Relaxed structures from a DFT study of Br on Te's site in free-standing monolayer 2H-MoTe2

They can include metastable forms and reference structures, such as a clean host or a free molecule. Learned potentials proposed many of the starting structures, and made any amorphous part.

A slab (BrMo36Te71, charge -1, net moment 2 μB), relaxed in rev-vdW-DF2:
108
Lattice="21.2289 0 0 -10.6145 18.3848 0 0 0 20" pbc="T T F"
Te -0.002 2.044 8.18
Te 3.543 2.045 8.188
Te 7.075 2.045 8.209
Te 10.614 2.043 8.203
Te 14.153 2.044 8.209
Te 17.684 2.046 8.188
Te -1.774 5.11 8.189
Te 1.773 5.107 8.191
Te 5.308 5.107 8.201
Te 8.845 5.11 8.202
Te 12.383 5.11 8.202
Te 15.919 5.108 8.201
Te -3.54 8.169 8.209
Te 0 8.175 8.198
Te 3.538 8.168 8.21
Te 7.078 8.17 8.202
Te 10.614 8.172 8.206
Te 14.15 8.17 8.201
Te -5.308 11.235 8.203
Te -1.77 11.237 8.199
Te 1.769 11.238 8.198
Te 5.307 11.235 8.204
Te 8.847 11.234 8.202
Te 12.381 11.234 8.201
Te -7.079 14.3 8.209
Te -3.536 14.298 8.198
Te 0 14.299 8.204
Te 3.536 14.298 8.199
Te 7.078 14.301 8.209
Te 10.614 14.298 8.2
Te -8.844 17.358 8.185
Te -5.303 17.362 8.198
Te -1.767 17.363 8.198
Te 1.766 17.363 8.199
Te 5.303 17.362 8.197
Te 8.846 17.361 8.191
Mo 3.533 0.002 9.998
Mo 17.691 0.004 9.999
Mo 1.8 3.077 9.987
Mo 5.295 3.069 10.011
Mo 8.85 3.072 10.01
Mo 12.378 3.072 10.01
Mo 15.932 3.069 10.011
Mo 19.425 3.083 9.986
Mo -0.002 6.124 10
Mo 3.538 6.115 10.011
Mo 7.075 6.128 10.011
Mo 10.614 6.125 10.011
Mo 14.152 6.129 10.01
Mo 17.692 6.117 10.011
Mo -1.761 9.199 10.007
Mo 1.76 9.2 10.007
Mo 5.315 9.192 10.01
Mo 8.841 9.195 10.011
Mo 12.386 9.195 10.011
Mo 15.912 9.193 10.009
Mo 7.08 12.25 10.009
Mo 14.148 12.248 10.009
Mo -3.536 12.258 10.009
Mo 0 12.251 10.007
Mo 3.535 12.258 10.009
Mo 10.614 12.258 10.01
Mo -5.297 15.324 10.007
Mo -1.774 15.323 10.007
Mo 1.773 15.324 10.007
Mo 5.297 15.325 10.007
Mo 8.856 15.328 10.01
Mo 12.373 15.33 10.01
Mo 10.621 18.35 9.986
Mo -3.536 18.374 10.007
Mo 0 18.382 10.009
Mo 3.536 18.374 10.007
Br -0.002 2.044 11.612
Te 3.533 2.04 11.812
Te 7.075 2.041 11.809
Te 10.614 2.043 11.815
Te 14.152 2.041 11.809
Te 17.694 2.042 11.811
Te -1.766 5.104 11.811
Te 1.765 5.101 11.809
Te 5.308 5.107 11.82
Te 8.844 5.108 11.819
Te 12.383 5.109 11.819
Te 15.92 5.108 11.819
Te -3.537 8.172 11.809
Te -0.001 8.166 11.811
Te 3.535 8.171 11.808
Te 7.076 8.17 11.819
Te 10.614 8.172 11.816
Te 14.151 8.171 11.819
Te -5.307 11.236 11.815
Te -1.769 11.236 11.817
Te 1.768 11.237 11.817
Te 5.307 11.236 11.815
Te 8.846 11.236 11.819
Te 12.382 11.236 11.819
Te -7.076 14.301 11.808
Te -3.537 14.299 11.817
Te 0 14.299 11.811
Te 3.537 14.3 11.817
Te 7.076 14.302 11.809
Te 10.615 14.3 11.819
Te -8.845 17.368 11.812
Te -5.312 17.366 11.81
Te -1.768 17.362 11.817
Te 1.768 17.362 11.817
Te 5.311 17.366 11.812
Te 8.848 17.371 11.807

A slab (BrMo36Te71, charge -2, net moment 1 μB), relaxed in rev-vdW-DF2:
108
Lattice="21.2289 0 0 -10.6145 18.3848 0 0 0 20" pbc="T T F"
Te -0.003 2.039 7.975
Te 5.328 5.116 8.244
Te 15.908 5.112 8.249
Te 7.077 2.039 8.254
Te 10.616 2.039 8.27
Te 14.155 2.038 8.256
Te 3.512 2.094 8.31
Te 17.714 2.084 8.3
Te -1.795 5.023 8.335
Te 1.802 5.028 8.332
Te 8.847 5.103 8.281
Te 12.385 5.103 8.281
Te 0.001 8.133 8.255
Te -3.533 8.169 8.254
Te 3.537 8.17 8.254
Te 7.073 8.177 8.279
Te 10.616 8.172 8.268
Te 14.16 8.177 8.28
Te -5.303 11.237 8.266
Te -1.767 11.219 8.277
Te 1.767 11.219 8.277
Te 5.305 11.238 8.266
Te 8.841 11.24 8.284
Te 12.392 11.24 8.283
Te -7.072 14.305 8.254
Te -3.545 14.302 8.276
Te -0.001 14.293 8.26
Te 3.543 14.302 8.276
Te 7.074 14.304 8.253
Te 10.615 14.294 8.259
Te -8.913 17.382 8.32
Te -5.333 17.376 8.255
Te -1.779 17.363 8.277
Te 1.777 17.362 8.275
Te 5.33 17.374 8.255
Te 8.904 17.375 8.313
Mo 3.535 0.015 10.064
Mo 7.053 0.006 10.075
Mo 10.615 -0.001 10.076
Mo 14.173 0.003 10.074
Mo 17.694 0.013 10.063
Mo -0.015 0.295 10.053
Mo -1.551 2.865 10.053
Mo 1.536 2.88 10.053
Mo 8.839 3.043 10.078
Mo 12.392 3.044 10.078
Mo 5.374 3.114 10.077
Mo 15.865 3.104 10.077
Mo 0.005 6.111 10.066
Mo 7.072 6.13 10.08
Mo 10.616 6.136 10.081
Mo 14.16 6.129 10.08
Mo 3.618 6.158 10.076
Mo 17.622 6.158 10.076
Mo -5.284 9.203 10.079
Mo -1.76 9.161 10.076
Mo 1.761 9.162 10.076
Mo 5.288 9.202 10.079
Mo 8.851 9.187 10.081
Mo 12.381 9.189 10.082
Mo 3.541 12.25 10.077
Mo -7.054 12.274 10.08
Mo -3.542 12.251 10.077
Mo 0 12.258 10.075
Mo 7.057 12.275 10.079
Mo 10.617 12.264 10.081
Mo -5.323 15.335 10.075
Mo -1.762 15.311 10.075
Mo 1.76 15.312 10.075
Mo 5.324 15.333 10.075
Mo 8.842 15.259 10.078
Mo 12.387 15.259 10.077
Te 3.509 2.078 11.84
Te 17.716 2.067 11.85
Te -1.783 5.023 11.813
Te 1.791 5.029 11.816
Te -8.904 17.393 11.83
Te 8.892 17.388 11.837
Te 7.075 2.035 11.9
Te 10.616 2.037 11.885
Te 14.157 2.034 11.898
Te 5.327 5.115 11.913
Te 8.846 5.101 11.879
Te 12.386 5.101 11.879
Te 15.909 5.111 11.908
Te 0.001 8.123 11.89
Te -3.529 8.168 11.901
Te 3.533 8.169 11.9
Te 7.07 8.176 11.882
Te 10.616 8.171 11.895
Te 14.162 8.176 11.881
Te -5.301 11.238 11.892
Te -1.765 11.218 11.875
Te 1.766 11.218 11.875
Te 5.303 11.238 11.89
Te 8.839 11.241 11.878
Te 12.393 11.241 11.879
Te -7.07 14.309 11.902
Te -3.545 14.305 11.876
Te -0.001 14.293 11.89
Te 3.544 14.304 11.874
Te 7.071 14.309 11.902
Te 10.615 14.296 11.9
Te -5.342 17.382 11.887
Te -1.781 17.362 11.873
Te 1.779 17.361 11.874
Te 5.34 17.38 11.885
Br 0 2.046 12.025
